Relaxed surfaces of Ag3SbS4 (Pmn21)

Miller indices refer to the conventional cell with roughly a = 7.8 Å, b = 7.2 Å, c = 6.6 Å. A slab's termination, or an adsorbate's site, needn't be the most stable one. Unless it was free, the lattice is the bulk crystal's, which may come from another functional.

A (010) slab (12 Ag, 16 S and 4 Sb atoms), relaxed in r2SCAN+rVV10:
32
Lattice="6.7217 0 0 0 7.9773 0 0 0 26.3378" pbc="T T F"
S 6.431 2.086 7.076
S 6.431 5.891 7.076
Ag 4.201 1.855 8.038
Ag 4.201 6.122 8.038
S 2.81 3.989 8.161
Sb 0.438 3.989 8.269
Ag 0.067 0 8.462
S 2.744 0 8.836
Ag 3.731 3.989 10.523
S 6.296 3.989 10.496
S 6.123 0 10.923
Sb 3.754 0 10.988
Ag 0.544 2.087 11.847
Ag 0.544 5.89 11.847
S 3.045 1.988 12.066
S 3.045 5.989 12.066
S 6.405 2 14.271
S 6.405 5.977 14.271
Ag 3.904 1.901 14.491
Ag 3.904 6.076 14.491
Sb 0.394 3.989 15.349
S 2.762 3.989 15.415
Ag 0.37 0 15.815
S 2.936 0 15.842
S 6.104 3.989 17.501
Ag 3.427 3.989 17.876
Sb 3.799 0 18.069
S 6.171 0 18.177
Ag 0.841 2.133 18.3
Ag 0.841 5.844 18.3
S 3.07 1.903 19.262
S 3.07 6.075 19.262

A (120) slab (24 Ag, 32 S and 8 Sb atoms), relaxed in r2SCAN+rVV10:
64
Lattice="6.7217 0 0 0 17.4528 0 0 0 28.494" pbc="T T F"
S 6.428 4.275 7.213
S 3.087 6.944 7.562
Ag 4.116 4.719 7.995
Ag 0.762 6.316 8.175
S 6.396 0.741 8.68
S 2.824 2.782 8.864
Sb 0.451 2.947 9.006
S 6.213 8.021 9.507
Sb 3.836 7.802 9.617
Ag 4.205 0.781 9.736
S 3.027 9.995 9.86
S 6.323 14.353 10.341
Ag 0.796 9.746 10.846
Ag 6.692 16.804 10.781
Ag 3.832 3.885 10.93
S 6.387 3.977 11.017
Ag 0.559 6.4 11.164
Ag 4.141 15.087 11.16
S 2.653 17.069 11.281
S 3.09 6.352 11.376
Ag 3.511 10.723 12.203
S 2.709 13.178 12.176
S 6.115 11.09 12.331
Sb 0.351 13.277 12.306
S 6.124 0.492 13.002
Ag 0.548 2.757 13.047
Sb 3.758 0.579 13.167
S 3.061 2.839 13.209
S 6.424 7.233 13.467
Ag 3.908 7.28 13.578
Ag 3.688 14.327 14.23
S 6.238 14.435 14.208
S 2.877 9.531 14.286
Ag 0.327 9.64 14.264
Ag 0.547 16.687 14.916
S 3.063 16.734 15.027
S 6.422 3.675 15.285
Sb 0.398 5.935 15.327
Ag 3.909 3.757 15.447
S 2.763 6.022 15.492
Sb 3.712 10.69 16.188
S 2.754 12.877 16.163
S 6.07 10.789 16.318
Ag 0.15 13.244 16.291
S 6.45 0.162 17.118
S 6.014 6.897 17.213
Ag 3.919 0.114 17.33
Ag 0.78 8.88 17.334
S 3.026 2.537 17.477
Ag 0.471 2.629 17.564
Ag 4.157 14.221 17.648
Ag 3.331 7.162 17.713
S 2.962 9.614 18.153
S 6.387 13.972 18.634
Ag 0.844 5.733 18.758
Sb 0.475 16.165 18.877
S 2.852 15.946 18.987
Sb 3.812 3.567 19.488
S 6.184 3.732 19.63
S 3.035 5.773 19.814
Ag 4.123 0.198 20.319
Ag 0.755 1.795 20.499
S 6.447 17.023 20.932
S 3.067 2.239 21.281

A (230) slab (36 Ag, 48 S and 12 Sb atoms), relaxed in r2SCAN+rVV10 with the first 62 atoms held:
96
Lattice="6.7217 0 0 0 27.8018 0 0 0 28.6699" pbc="T T F"
Ag 0.563 20.266 11.137
Ag 3.715 3.987 11.211
Ag 0.563 6.209 11.229
S 6.415 11.003 11.194
Sb 0.447 13.255 11.213
S 2.811 13.251 11.206
S 3.054 6.444 11.32
S 6.415 24.792 11.26
Ag 3.924 10.969 11.443
Sb 3.808 17.98 11.367
S 6.171 17.984 11.374
S 3.054 20.233 11.386
Ag 3.924 25.026 11.351
Ag 0.354 27.249 11.37
S 2.91 27.333 11.513
S 6.271 14.369 13.097
Ag 0.563 2.932 13.167
Ag 3.715 14.454 13.24
S 6.415 21.47 13.224
Sb 0.447 23.722 13.242
S 2.811 23.719 13.236
S 6.415 7.457 13.29
Ag 0.563 16.676 13.259
Sb 3.808 0.646 13.397
S 6.171 0.65 13.404
S 3.054 2.898 13.416
Ag 3.924 7.692 13.381
Ag 0.354 9.914 13.399
S 3.054 16.911 13.35
S 2.91 9.999 13.542
Ag 3.924 21.437 13.473
S 6.271 24.837 15.127
Ag 0.563 13.399 15.197
S 6.415 4.136 15.254
Sb 0.447 6.388 15.272
S 2.811 6.384 15.266
S 6.415 17.925 15.32
Ag 3.715 24.921 15.27
Ag 0.563 27.144 15.289
Sb 3.808 11.113 15.427
S 6.171 11.117 15.434
S 3.054 13.366 15.446
Ag 3.924 18.159 15.411
Ag 0.354 20.382 15.429
S 3.054 27.378 15.38
Ag 3.924 4.102 15.503
S 2.91 20.466 15.572
S 6.271 7.502 17.157
Ag 0.563 23.867 17.227
S 6.415 0.59 17.35
Ag 3.715 7.587 17.3
Ag 0.563 9.81 17.319
S 6.415 14.603 17.284
Sb 0.447 16.856 17.302
S 2.811 16.852 17.296
Ag 3.924 0.825 17.441
S 3.054 10.044 17.41
Ag 0.354 3.047 17.459
Ag 3.924 14.57 17.533
Sb 3.808 21.581 17.457
S 6.171 21.584 17.464
S 3.054 23.833 17.476
S 6.466 3.622 7.163
S 3.013 6.551 7.395
Ag 4.302 4.51 7.811
Ag 0.741 5.752 7.94
S 6.508 0.39 9.106
S 2.862 2.787 9.081
Sb 0.492 2.633 9.177
S 6.228 7.494 9.231
S 6.432 14.218 9.19
S 3.234 9.836 9.262
Sb 3.84 7.578 9.352
S 3.013 16.997 9.379
Ag 0.904 9.416 9.768
Ag 4.241 0.883 9.873
Ag 4.171 14.864 9.862
Ag 0.704 16.365 9.975
S 6.308 3.854 11.026
S 2.947 3.18 17.644
Ag 4.065 18.471 18.695
Ag 0.88 6.151 18.797
Ag 0.81 19.972 18.808
Ag 4.265 25.42 18.902
S 6.374 17.839 19.291
Sb 0.479 27.258 19.318
S 6.594 25 19.408
S 2.868 27.342 19.439
Sb 3.853 4.401 19.493
S 3.071 20.618 19.48
S 6.223 4.247 19.589
S 3.147 6.644 19.564
Ag 4.102 1.282 20.73
Ag 0.941 2.524 20.859
S 6.374 0.483 21.275
S 3.105 3.412 21.506
